Relaxed structures from a DFT study of these cases:
- MoO2Cl2 adsorbed on TiN(111), with a full layer of NH in the places of the next N
- the reaction N-H* + MoO2Cl2 → N-MoOCl2(OH)* on TiN(111), with a full layer of NH in the places of the next N
- the reaction N-H* + MoO2Cl2 → N-MoO2Cl* + HCl on TiN(111), with a full layer of NH in the places of the next N

They can include metastable forms and reference structures, such as a clean host or a free molecule. Learned potentials proposed many of the starting structures, and made any amorphous part.

A slab (Cl2H12MoN48O14Ti48), relaxed in r2SCAN+rVV10 with the first 48 atoms held:
125
Lattice="10.3475 0 0 -5.1737 8.9612 0 0 0 30" pbc="T T F"
O 1.725 0 6
O 6.898 0 6
O -0.862 1.494 6
O 4.312 1.494 6
O 1.725 2.987 6
O 6.898 2.987 6
O -0.862 4.481 6
O 4.312 4.481 6
O -3.449 5.974 6
O 1.725 5.974 6
O -0.862 7.468 6
O 4.312 7.468 6
Ti 3.449 0 6.95
Ti 8.623 0 6.95
Ti 0.862 1.494 6.95
Ti 6.036 1.494 6.95
Ti -1.725 2.987 6.95
Ti 3.449 2.987 6.95
Ti 0.862 4.481 6.95
Ti 6.036 4.481 6.95
Ti -1.725 5.974 6.95
Ti 3.449 5.974 6.95
Ti -4.312 7.468 6.95
Ti 0.862 7.468 6.95
N 0 0 8.17
N 5.174 0 8.17
N 2.587 1.494 8.17
N 7.761 1.494 8.17
N 0 2.987 8.17
N 5.174 2.987 8.17
N -2.587 4.481 8.17
N 2.587 4.481 8.17
N 0 5.974 8.17
N 5.174 5.974 8.17
N -2.587 7.468 8.17
N 2.587 7.468 8.17
Ti 1.725 0 9.389
Ti 6.898 0 9.389
Ti -0.862 1.494 9.389
Ti 4.312 1.494 9.389
Ti 1.725 2.987 9.389
Ti 6.898 2.987 9.389
Ti -0.862 4.481 9.389
Ti 4.312 4.481 9.389
Ti -3.449 5.974 9.389
Ti 1.725 5.974 9.389
Ti -0.862 7.468 9.389
Ti 4.312 7.468 9.389
N 3.45 0.001 10.61
N 8.624 0.001 10.611
N 0.863 1.493 10.611
N 6.037 1.495 10.612
N -1.724 2.987 10.61
N 3.45 2.987 10.611
N 0.864 4.48 10.609
N 6.036 4.481 10.611
N -1.724 5.975 10.607
N 3.45 5.975 10.61
N -4.312 7.468 10.612
N 0.864 7.47 10.609
Ti 0.001 -0.001 11.836
Ti 5.175 0.002 11.83
Ti 2.589 1.493 11.836
Ti 7.763 1.497 11.835
Ti 0.002 2.988 11.83
Ti 5.176 2.99 11.835
Ti -2.586 4.481 11.827
Ti 2.588 4.481 11.83
Ti 0.001 5.975 11.821
Ti 5.171 5.975 11.834
Ti -2.586 7.469 11.827
Ti 2.589 7.47 11.83
N 6.9 0.002 13.049
N 1.726 2.986 13.05
N -0.863 4.48 13.043
N 1.728 5.974 13.044
N 6.897 5.974 13.045
N -0.863 7.47 13.043
N 1.725 -0.001 13.054
N -0.863 1.494 13.054
N 4.311 1.494 13.054
N 6.899 2.989 13.054
N 4.312 4.481 13.055
N 4.312 7.467 13.055
Ti 0.856 1.5 14.295
Ti 6.029 1.489 14.296
Ti 3.447 2.993 14.296
Ti 8.619 2.99 14.3
Ti 0.863 4.483 14.277
Ti 6.044 4.48 14.295
Ti -1.718 5.975 14.271
Ti 3.456 5.975 14.301
Ti -4.303 7.471 14.295
Ti 0.864 7.467 14.273
Ti -1.728 8.96 14.302
Ti 3.447 8.957 14.297
N -0.002 2.989 15.345
N -2.584 4.483 15.348
N 0.002 5.974 15.33
N -2.583 7.466 15.349
N -0.001 8.958 15.347
N 0 0.001 15.354
N 2.585 1.497 15.353
N 7.758 1.491 15.355
N 5.173 2.987 15.353
N 2.583 4.483 15.355
N 5.182 5.975 15.357
N 2.584 7.465 15.353
H 0.032 5.999 16.344
H 2.581 1.493 16.369
H 7.761 1.502 16.371
H 5.182 2.995 16.368
H 0.01 3.06 16.359
H 2.523 4.491 16.37
H -2.545 4.613 16.358
H 5.21 5.975 16.372
H -2.547 7.34 16.359
H 2.52 7.453 16.368
H 0.016 8.895 16.362
H -5.164 8.956 16.369
O -2.142 5.963 18.095
Cl 0.535 4.094 18.607
Cl 0.661 7.642 18.573
Mo -0.773 5.921 19.121
O -1.171 5.95 20.758

A slab (Cl2H12MoN48O14Ti48), relaxed in r2SCAN+rVV10 with the first 48 atoms held:
125
Lattice="10.3475 0 0 -5.1737 8.9612 0 0 0 30" pbc="T T F"
O 1.725 0 6
O 6.898 0 6
O -0.862 1.494 6
O 4.312 1.494 6
O 1.725 2.987 6
O 6.898 2.987 6
O -0.862 4.481 6
O 4.312 4.481 6
O -3.449 5.974 6
O 1.725 5.974 6
O -0.862 7.468 6
O 4.312 7.468 6
Ti 3.449 0 6.95
Ti 8.623 0 6.95
Ti 0.862 1.494 6.95
Ti 6.036 1.494 6.95
Ti -1.725 2.987 6.95
Ti 3.449 2.987 6.95
Ti 0.862 4.481 6.95
Ti 6.036 4.481 6.95
Ti -1.725 5.974 6.95
Ti 3.449 5.974 6.95
Ti -4.312 7.468 6.95
Ti 0.862 7.468 6.95
N 0 0 8.17
N 5.174 0 8.17
N 2.587 1.494 8.17
N 7.761 1.494 8.17
N 0 2.987 8.17
N 5.174 2.987 8.17
N -2.587 4.481 8.17
N 2.587 4.481 8.17
N 0 5.974 8.17
N 5.174 5.974 8.17
N -2.587 7.468 8.17
N 2.587 7.468 8.17
Ti 1.725 0 9.389
Ti 6.898 0 9.389
Ti -0.862 1.494 9.389
Ti 4.312 1.494 9.389
Ti 1.725 2.987 9.389
Ti 6.898 2.987 9.389
Ti -0.862 4.481 9.389
Ti 4.312 4.481 9.389
Ti -3.449 5.974 9.389
Ti 1.725 5.974 9.389
Ti -0.862 7.468 9.389
Ti 4.312 7.468 9.389
N 3.45 0.001 10.609
N 8.621 0.001 10.61
N 0.863 1.495 10.609
N 6.036 1.494 10.611
N -1.724 2.988 10.611
N 3.451 2.989 10.611
N 0.864 4.481 10.61
N 6.037 4.481 10.611
N -1.723 5.974 10.611
N 3.449 5.975 10.611
N -4.311 7.468 10.609
N 0.862 7.468 10.612
Ti 0 0.001 11.825
Ti 5.173 0.001 11.833
Ti 2.589 1.495 11.828
Ti 7.759 1.494 11.831
Ti 0.001 2.99 11.83
Ti 5.176 2.992 11.834
Ti -2.585 4.479 11.832
Ti 2.588 4.484 11.834
Ti 0.001 5.972 11.835
Ti 5.174 5.974 11.832
Ti -2.585 7.469 11.828
Ti 2.586 7.47 11.833
N 1.726 0 13.044
N 4.313 1.494 13.05
N 9.483 1.496 13.044
N 1.725 2.99 13.047
N -3.449 5.972 13.046
N 4.31 7.467 13.048
N 6.898 0.001 13.052
N 6.899 2.988 13.055
N -0.861 4.479 13.055
N 4.313 4.482 13.055
N 1.725 5.974 13.056
N -0.862 7.468 13.051
Ti 8.627 0.002 14.287
Ti 0.864 1.494 14.274
Ti 6.039 1.492 14.295
Ti -1.721 2.992 14.297
Ti 3.451 2.984 14.285
Ti 0.861 4.477 14.302
Ti 6.034 4.485 14.3
Ti -1.726 5.979 14.286
Ti 3.453 5.973 14.299
Ti -4.314 7.474 14.28
Ti 0.864 7.468 14.296
Ti -1.726 8.96 14.296
N 5.175 0.001 15.35
N 10.345 0 15.333
N 2.585 1.494 15.343
N -2.586 7.469 15.342
N 7.766 1.493 15.355
N 0.002 2.983 15.354
N 5.173 2.984 15.355
N -2.588 4.487 15.356
N 2.587 4.476 15.356
N 0 5.976 15.354
N 5.177 5.978 15.354
N 2.59 7.469 15.354
H 0.012 0.067 16.347
H 5.106 0.007 16.364
H 2.565 1.521 16.358
H 7.784 1.489 16.37
H 0.042 2.877 16.365
H 5.16 2.978 16.37
H -2.586 4.5 16.371
H 2.595 4.464 16.371
H -0.02 5.98 16.369
H 5.243 6.074 16.365
H -2.66 7.422 16.355
H 2.605 7.483 16.369
O 0.701 1.263 18.124
O -4.024 7.433 18.157
Cl 3.819 0.343 18.645
Mo -3.616 8.938 18.848
Cl -3.939 8.912 21.096

A slab (Cl2H12MoN48O14Ti48), relaxed in r2SCAN+rVV10 with the first 48 atoms held:
125
Lattice="10.3475 0 0 -5.1737 8.9612 0 0 0 30" pbc="T T F"
O 1.725 0 6
O 6.898 0 6
O -0.862 1.494 6
O 4.312 1.494 6
O 1.725 2.987 6
O 6.898 2.987 6
O -0.862 4.481 6
O 4.312 4.481 6
O -3.449 5.974 6
O 1.725 5.974 6
O -0.862 7.468 6
O 4.312 7.468 6
Ti 3.449 0 6.95
Ti 8.623 0 6.95
Ti 0.862 1.494 6.95
Ti 6.036 1.494 6.95
Ti -1.725 2.987 6.95
Ti 3.449 2.987 6.95
Ti 0.862 4.481 6.95
Ti 6.036 4.481 6.95
Ti -1.725 5.974 6.95
Ti 3.449 5.974 6.95
Ti -4.312 7.468 6.95
Ti 0.862 7.468 6.95
N 0 0 8.17
N 5.174 0 8.17
N 2.587 1.494 8.17
N 7.761 1.494 8.17
N 0 2.987 8.17
N 5.174 2.987 8.17
N -2.587 4.481 8.17
N 2.587 4.481 8.17
N 0 5.974 8.17
N 5.174 5.974 8.17
N -2.587 7.468 8.17
N 2.587 7.468 8.17
Ti 1.725 0 9.389
Ti 6.898 0 9.389
Ti -0.862 1.494 9.389
Ti 4.312 1.494 9.389
Ti 1.725 2.987 9.389
Ti 6.898 2.987 9.389
Ti -0.862 4.481 9.389
Ti 4.312 4.481 9.389
Ti -3.449 5.974 9.389
Ti 1.725 5.974 9.389
Ti -0.862 7.468 9.389
Ti 4.312 7.468 9.389
N 3.45 0.001 10.61
N 8.623 0.001 10.609
N 0.864 1.496 10.61
N 6.036 1.493 10.612
N -1.724 2.988 10.611
N 3.45 2.988 10.612
N 0.863 4.482 10.612
N 6.037 4.48 10.61
N -1.724 5.974 10.61
N 3.449 5.974 10.609
N -4.311 7.469 10.609
N 0.862 7.468 10.611
Ti 0 0.003 11.825
Ti 5.171 0.001 11.835
Ti 2.588 1.495 11.833
Ti 7.762 1.494 11.831
Ti 0.002 2.99 11.833
Ti 5.177 2.988 11.834
Ti -2.585 4.48 11.831
Ti 2.587 4.482 11.834
Ti -0.003 5.975 11.834
Ti 5.175 5.973 11.825
Ti -2.583 7.469 11.828
Ti 2.587 7.47 11.829
N 1.727 0.001 13.046
N 6.898 0.001 13.049
N -0.863 1.495 13.048
N -3.446 5.972 13.043
N 1.725 5.974 13.05
N 4.31 7.468 13.043
N 4.311 1.493 13.055
N 1.725 2.989 13.053
N 6.899 2.987 13.053
N -0.862 4.481 13.055
N 4.312 4.481 13.051
N -0.864 7.468 13.055
Ti 8.625 0.002 14.288
Ti 0.86 1.494 14.285
Ti 6.038 1.493 14.295
Ti 3.448 2.985 14.294
Ti 8.618 2.991 14.295
Ti 0.864 4.48 14.3
Ti 6.032 4.486 14.291
Ti -1.724 5.98 14.297
Ti 3.456 5.976 14.293
Ti -4.312 7.473 14.269
Ti 0.869 7.466 14.287
Ti -1.724 8.955 14.303
N 0.003 -0.001 15.336
N 5.175 5.975 15.337
N 2.591 7.472 15.346
N 5.178 -0.001 15.355
N 2.584 1.492 15.355
N 7.761 1.494 15.351
N -0.002 2.985 15.354
N 5.173 2.988 15.353
N -2.591 4.486 15.356
N 2.587 4.481 15.35
N 0.005 5.975 15.355
N -2.592 7.467 15.353
H 5.267 6.066 16.347
H 7.799 1.441 16.365
H 2.565 1.486 16.37
H -0.007 2.96 16.37
H 5.18 3.008 16.368
H 2.622 4.538 16.364
H 7.741 4.503 16.371
H 0.011 5.987 16.37
H -2.713 7.438 16.364
H 2.584 7.443 16.362
H 0.015 8.946 16.37
H -5.166 8.954 16.352
O 5.982 7.063 18.091
Cl 9.019 0.564 18.579
Cl 2.879 6.07 18.597
Mo 4.661 7.436 19.114
O 5.045 7.338 20.751

A slab (Cl2H12MoN48O14Ti48), relaxed in r2SCAN+rVV10 with the first 48 atoms held:
125
Lattice="10.3475 0 0 -5.1737 8.9612 0 0 0 30" pbc="T T F"
O 1.725 0 6
O 6.898 0 6
O -0.862 1.494 6
O 4.312 1.494 6
O 1.725 2.987 6
O 6.898 2.987 6
O -0.862 4.481 6
O 4.312 4.481 6
O -3.449 5.974 6
O 1.725 5.974 6
O -0.862 7.468 6
O 4.312 7.468 6
Ti 3.449 0 6.95
Ti 8.623 0 6.95
Ti 0.862 1.494 6.95
Ti 6.036 1.494 6.95
Ti -1.725 2.987 6.95
Ti 3.449 2.987 6.95
Ti 0.862 4.481 6.95
Ti 6.036 4.481 6.95
Ti -1.725 5.974 6.95
Ti 3.449 5.974 6.95
Ti -4.312 7.468 6.95
Ti 0.862 7.468 6.95
N 0 0 8.17
N 5.174 0 8.17
N 2.587 1.494 8.17
N 7.761 1.494 8.17
N 0 2.987 8.17
N 5.174 2.987 8.17
N -2.587 4.481 8.17
N 2.587 4.481 8.17
N 0 5.974 8.17
N 5.174 5.974 8.17
N -2.587 7.468 8.17
N 2.587 7.468 8.17
Ti 1.725 0 9.389
Ti 6.898 0 9.389
Ti -0.862 1.494 9.389
Ti 4.312 1.494 9.389
Ti 1.725 2.987 9.389
Ti 6.898 2.987 9.389
Ti -0.862 4.481 9.389
Ti 4.312 4.481 9.389
Ti -3.449 5.974 9.389
Ti 1.725 5.974 9.389
Ti -0.862 7.468 9.389
Ti 4.312 7.468 9.389
N 3.45 0.002 10.61
N 8.623 0.001 10.61
N 0.863 1.495 10.61
N 6.037 1.494 10.612
N -1.724 2.987 10.611
N 3.449 2.988 10.611
N 0.862 4.481 10.613
N 6.037 4.481 10.608
N -1.723 5.974 10.609
N 3.448 5.975 10.611
N -4.311 7.469 10.609
N 0.862 7.468 10.611
Ti 0 0.004 11.828
Ti 5.174 0.003 11.833
Ti 2.588 1.496 11.832
Ti 7.764 1.492 11.834
Ti 0.002 2.985 11.835
Ti 5.177 2.99 11.832
Ti -2.587 4.482 11.828
Ti 2.586 4.483 11.834
Ti 0 5.976 11.834
Ti 5.174 5.973 11.826
Ti -2.584 7.469 11.826
Ti 2.586 7.47 11.832
N 1.726 0.003 13.045
N -0.862 4.481 13.05
N 4.312 4.481 13.05
N -3.448 5.973 13.044
N 4.309 7.469 13.044
N 6.9 0.001 13.055
N -0.861 1.492 13.055
N 4.312 1.494 13.052
N 1.724 2.987 13.054
N 6.898 2.987 13.05
N 1.725 5.974 13.053
N -0.862 7.469 13.051
Ti 8.63 0.005 14.301
Ti 0.859 1.492 14.299
Ti 6.035 1.494 14.295
Ti -1.727 2.993 14.287
Ti 3.45 2.983 14.293
Ti 0.864 4.483 14.298
Ti 6.034 4.485 14.293
Ti -1.727 5.978 14.291
Ti 3.454 5.974 14.289
Ti -4.311 7.47 14.266
Ti 0.868 7.466 14.293
Ti -1.724 8.956 14.292
N 5.174 2.986 15.348
N 7.758 4.484 15.35
N 0.002 5.974 15.349
N 5.174 5.977 15.338
N -2.588 7.469 15.34
N 2.586 1.489 15.355
N 7.759 1.497 15.355
N -0.002 2.992 15.355
N 2.59 4.48 15.353
N 2.593 7.467 15.355
N -5.171 8.959 15.351
N 0.001 8.959 15.354
H 2.582 1.475 16.371
H 7.767 1.509 16.37
H -0.015 2.992 16.371
H 5.202 3.044 16.362
H -2.572 4.486 16.366
H 2.611 4.489 16.368
H -0.06 5.981 16.363
H 5.193 6.042 16.352
H -2.674 7.482 16.353
H 2.605 7.463 16.371
H -5.101 8.85 16.361
H -0.011 8.952 16.369
O -4.263 7.506 18.063
Cl 5.587 4.302 18.616
Cl -1.498 5.794 18.593
Mo 6.658 6.279 19.109
O 6.489 6.672 20.738

A slab (Cl2H12MoN48O14Ti48), relaxed in r2SCAN+rVV10 with the first 48 atoms held:
125
Lattice="10.3475 0 0 -5.1737 8.9612 0 0 0 30" pbc="T T F"
O 1.725 0 6
O 6.898 0 6
O -0.862 1.494 6
O 4.312 1.494 6
O 1.725 2.987 6
O 6.898 2.987 6
O -0.862 4.481 6
O 4.312 4.481 6
O -3.449 5.974 6
O 1.725 5.974 6
O -0.862 7.468 6
O 4.312 7.468 6
Ti 3.449 0 6.95
Ti 8.623 0 6.95
Ti 0.862 1.494 6.95
Ti 6.036 1.494 6.95
Ti -1.725 2.987 6.95
Ti 3.449 2.987 6.95
Ti 0.862 4.481 6.95
Ti 6.036 4.481 6.95
Ti -1.725 5.974 6.95
Ti 3.449 5.974 6.95
Ti -4.312 7.468 6.95
Ti 0.862 7.468 6.95
N 0 0 8.17
N 5.174 0 8.17
N 2.587 1.494 8.17
N 7.761 1.494 8.17
N 0 2.987 8.17
N 5.174 2.987 8.17
N -2.587 4.481 8.17
N 2.587 4.481 8.17
N 0 5.974 8.17
N 5.174 5.974 8.17
N -2.587 7.468 8.17
N 2.587 7.468 8.17
Ti 1.725 0 9.389
Ti 6.898 0 9.389
Ti -0.862 1.494 9.389
Ti 4.312 1.494 9.389
Ti 1.725 2.987 9.389
Ti 6.898 2.987 9.389
Ti -0.862 4.481 9.389
Ti 4.312 4.481 9.389
Ti -3.449 5.974 9.389
Ti 1.725 5.974 9.389
Ti -0.862 7.468 9.389
Ti 4.312 7.468 9.389
N 3.45 0 10.611
N 8.623 0 10.609
N 0.863 1.495 10.608
N 6.036 1.494 10.611
N -1.725 2.989 10.611
N 3.45 2.988 10.61
N 0.863 4.482 10.612
N 6.037 4.481 10.611
N -1.724 5.974 10.61
N 3.45 5.975 10.611
N -4.311 7.467 10.61
N 0.862 7.468 10.61
Ti 0.002 0.003 11.824
Ti 5.176 0.001 11.832
Ti 2.585 1.497 11.828
Ti 7.759 1.496 11.83
Ti 0.002 2.985 11.828
Ti 5.177 2.988 11.834
Ti -2.585 4.483 11.833
Ti 2.59 4.482 11.835
Ti -0.002 5.978 11.834
Ti 5.175 5.975 11.833
Ti -2.585 7.465 11.832
Ti 2.586 7.468 11.831
N 1.723 0.001 13.045
N -0.86 1.495 13.044
N 4.314 1.495 13.05
N 4.312 7.466 13.047
N 6.897 0.002 13.051
N 1.724 2.986 13.051
N 6.899 2.986 13.054
N -0.863 4.483 13.051
N 4.312 4.482 13.054
N -3.447 5.975 13.054
N 1.726 5.975 13.052
N -0.863 7.467 13.053
Ti 3.453 0.001 14.278
Ti 8.626 0.001 14.274
Ti 0.864 1.496 14.297
Ti 6.046 1.492 14.306
Ti -1.725 2.989 14.286
Ti 3.451 2.985 14.293
Ti 0.86 4.481 14.285
Ti 6.035 4.482 14.29
Ti -1.729 5.983 14.308
Ti 3.447 5.972 14.301
Ti -4.312 7.474 14.289
Ti 0.865 7.466 14.291
N 0.001 -0.001 15.338
N 2.59 1.495 15.344
N -0.002 2.986 15.347
N 2.587 4.481 15.347
N 5.174 0 15.354
N 7.768 1.492 15.352
N 5.174 2.986 15.356
N -2.586 4.481 15.355
N 0.001 5.973 15.356
N 5.173 5.977 15.353
N -2.588 7.474 15.353
N 2.591 7.47 15.351
H 10.28 0.027 16.352
H 2.6 1.412 16.357
H 7.871 1.468 16.364
H -0.022 3.004 16.362
H 5.165 2.983 16.371
H 2.549 4.431 16.361
H 7.767 4.466 16.37
H 0.01 5.961 16.372
H 5.188 5.996 16.368
H 2.602 7.505 16.366
H -2.633 7.579 16.364
H -0.025 8.958 16.369
O 1.883 0.191 18.15
O 9.577 1.163 18.145
Cl 1.556 3.424 18.635
Mo 0.775 1.275 18.859
Cl 0.659 0.965 21.105

A slab (Cl2H12MoN48O14Ti48), relaxed in r2SCAN+rVV10 with the first 48 atoms held:
125
Lattice="10.3475 0 0 -5.1737 8.9612 0 0 0 30" pbc="T T F"
O 1.725 0 6
O 6.898 0 6
O -0.862 1.494 6
O 4.312 1.494 6
O 1.725 2.987 6
O 6.898 2.987 6
O -0.862 4.481 6
O 4.312 4.481 6
O -3.449 5.974 6
O 1.725 5.974 6
O -0.862 7.468 6
O 4.312 7.468 6
Ti 3.449 0 6.95
Ti 8.623 0 6.95
Ti 0.862 1.494 6.95
Ti 6.036 1.494 6.95
Ti -1.725 2.987 6.95
Ti 3.449 2.987 6.95
Ti 0.862 4.481 6.95
Ti 6.036 4.481 6.95
Ti -1.725 5.974 6.95
Ti 3.449 5.974 6.95
Ti -4.312 7.468 6.95
Ti 0.862 7.468 6.95
N 0 0 8.17
N 5.174 0 8.17
N 2.587 1.494 8.17
N 7.761 1.494 8.17
N 0 2.987 8.17
N 5.174 2.987 8.17
N -2.587 4.481 8.17
N 2.587 4.481 8.17
N 0 5.974 8.17
N 5.174 5.974 8.17
N -2.587 7.468 8.17
N 2.587 7.468 8.17
Ti 1.725 0 9.389
Ti 6.898 0 9.389
Ti -0.862 1.494 9.389
Ti 4.312 1.494 9.389
Ti 1.725 2.987 9.389
Ti 6.898 2.987 9.389
Ti -0.862 4.481 9.389
Ti 4.312 4.481 9.389
Ti -3.449 5.974 9.389
Ti 1.725 5.974 9.389
Ti -0.862 7.468 9.389
Ti 4.312 7.468 9.389
N 3.45 0.001 10.609
N 8.623 0.001 10.612
N 0.863 1.494 10.611
N 6.037 1.495 10.611
N -1.724 2.987 10.611
N 3.45 2.988 10.611
N 0.864 4.48 10.611
N 6.036 4.481 10.611
N -1.724 5.974 10.609
N 3.449 5.975 10.612
N -4.313 7.468 10.61
N 0.863 7.468 10.609
Ti -0.002 0.001 11.831
Ti 5.175 0.002 11.828
Ti 2.587 1.497 11.83
Ti 7.762 1.498 11.834
Ti 0.002 2.985 11.832
Ti 5.176 2.99 11.835
Ti -2.587 4.48 11.832
Ti 2.587 4.48 11.835
Ti 0.002 5.975 11.828
Ti 5.173 5.976 11.833
Ti -2.587 7.468 11.825
Ti 2.587 7.469 11.833
N 1.723 0.002 13.044
N 4.312 1.496 13.048
N -0.862 4.479 13.046
N 6.897 5.974 13.047
N -0.86 7.468 13.044
N 6.899 0 13.051
N -0.862 1.495 13.055
N 1.726 2.986 13.055
N 6.9 2.989 13.056
N 4.312 4.481 13.055
N 1.725 5.975 13.051
N 4.311 7.469 13.053
Ti 3.451 0.001 14.273
Ti 0.866 1.498 14.297
Ti 6.038 1.491 14.288
Ti -1.727 2.992 14.301
Ti 3.448 2.984 14.301
Ti 0.861 4.485 14.286
Ti 6.041 4.479 14.299
Ti -1.727 5.981 14.281
Ti 3.451 5.974 14.296
Ti -4.308 7.469 14.286
Ti 0.861 7.467 14.296
Ti 3.453 8.96 14.296
N 5.172 0 15.343
N 0.001 5.975 15.343
N -2.589 7.468 15.332
N 2.589 7.468 15.35
N 0.006 0 15.354
N 2.589 1.489 15.354
N 7.76 1.49 15.356
N -0.001 2.993 15.356
N 5.174 2.984 15.355
N -2.584 4.485 15.354
N 2.586 4.483 15.354
N 5.177 5.975 15.353
H -2.58 7.534 16.347
H 5.145 0.025 16.358
H 2.631 1.386 16.365
H 7.747 1.487 16.371
H 0.002 3.004 16.371
H 5.18 2.981 16.37
H 2.565 4.485 16.369
H -2.517 4.585 16.365
H -0.066 5.925 16.356
H 5.191 5.988 16.368
H 2.523 7.473 16.365
H -5.147 8.958 16.369
O -1.879 8.725 18.124
O -1.485 5.927 18.153
Cl 1.215 7.746 18.641
Mo -1.051 7.421 18.849
Cl -1.379 7.394 21.096

A slab (Cl2H12MoN48O14Ti48, net moment 0.7 μB), relaxed in r2SCAN+rVV10 with the first 48 atoms held:
125
Lattice="10.3475 0 0 -5.1737 8.9612 0 0 0 30" pbc="T T F"
O 1.725 0 6
O 6.898 0 6
O -0.862 1.494 6
O 4.312 1.494 6
O 1.725 2.987 6
O 6.898 2.987 6
O -0.862 4.481 6
O 4.312 4.481 6
O -3.449 5.974 6
O 1.725 5.974 6
O -0.862 7.468 6
O 4.312 7.468 6
Ti 3.449 0 6.95
Ti 8.623 0 6.95
Ti 0.862 1.494 6.95
Ti 6.036 1.494 6.95
Ti -1.725 2.987 6.95
Ti 3.449 2.987 6.95
Ti 0.862 4.481 6.95
Ti 6.036 4.481 6.95
Ti -1.725 5.974 6.95
Ti 3.449 5.974 6.95
Ti -4.312 7.468 6.95
Ti 0.862 7.468 6.95
N 0 0 8.17
N 5.174 0 8.17
N 2.587 1.494 8.17
N 7.761 1.494 8.17
N 0 2.987 8.17
N 5.174 2.987 8.17
N -2.587 4.481 8.17
N 2.587 4.481 8.17
N 0 5.974 8.17
N 5.174 5.974 8.17
N -2.587 7.468 8.17
N 2.587 7.468 8.17
Ti 1.725 0 9.389
Ti 6.898 0 9.389
Ti -0.862 1.494 9.389
Ti 4.312 1.494 9.389
Ti 1.725 2.987 9.389
Ti 6.898 2.987 9.389
Ti -0.862 4.481 9.389
Ti 4.312 4.481 9.389
Ti -3.449 5.974 9.389
Ti 1.725 5.974 9.389
Ti -0.862 7.468 9.389
Ti 4.312 7.468 9.389
N 3.45 0.001 10.609
N 8.621 0 10.609
N 0.863 1.495 10.607
N 6.036 1.494 10.612
N -1.724 2.988 10.611
N 3.451 2.989 10.61
N 0.864 4.482 10.612
N 6.037 4.481 10.61
N -1.723 5.973 10.611
N 3.449 5.975 10.612
N -4.311 7.468 10.609
N 0.862 7.468 10.611
Ti 0 0.001 11.822
Ti 5.174 0 11.832
Ti 2.588 1.495 11.825
Ti 7.759 1.494 11.83
Ti 0.001 2.99 11.83
Ti 5.177 2.994 11.833
Ti -2.586 4.479 11.831
Ti 2.589 4.483 11.835
Ti 0.001 5.973 11.835
Ti 5.175 5.973 11.831
Ti -2.585 7.469 11.826
Ti 2.586 7.472 11.833
N 1.727 0 13.042
N 4.312 1.494 13.048
N 9.483 1.495 13.043
N 1.725 2.99 13.046
N -3.449 5.972 13.046
N 4.311 7.467 13.047
N 6.898 0.001 13.053
N 6.899 2.988 13.055
N -0.861 4.48 13.055
N 4.314 4.483 13.056
N 1.726 5.974 13.056
N -0.862 7.469 13.051
Ti 8.629 0.003 14.288
Ti 0.865 1.495 14.271
Ti 6.04 1.491 14.297
Ti -1.72 2.993 14.299
Ti 3.451 2.983 14.286
Ti 0.86 4.477 14.305
Ti 6.032 4.485 14.304
Ti -1.727 5.979 14.287
Ti 3.453 5.971 14.302
Ti -4.315 7.475 14.281
Ti 0.865 7.468 14.298
Ti -1.726 8.958 14.298
N 5.176 0 15.349
N 10.345 0.001 15.328
N 2.585 1.493 15.34
N -2.586 7.469 15.339
N 7.768 1.494 15.355
N 0.003 2.982 15.353
N 5.173 2.983 15.354
N -2.589 4.487 15.356
N 2.586 4.476 15.355
N 0 5.976 15.353
N 5.178 5.978 15.354
N 2.591 7.469 15.353
H 0.019 0.092 16.342
H 5.092 0.009 16.363
H 2.565 1.514 16.356
H 7.788 1.489 16.37
H 0.047 2.861 16.363
H 5.155 2.972 16.37
H -2.589 4.5 16.371
H 2.594 4.46 16.37
H -0.024 5.98 16.369
H 5.256 6.088 16.364
H -2.673 7.419 16.352
H 2.605 7.485 16.368
O 0.667 1.246 18.071
O -3.996 7.394 18.107
Cl 3.809 0.379 18.586
Mo -3.63 8.921 18.789
Cl -3.874 8.904 21.054
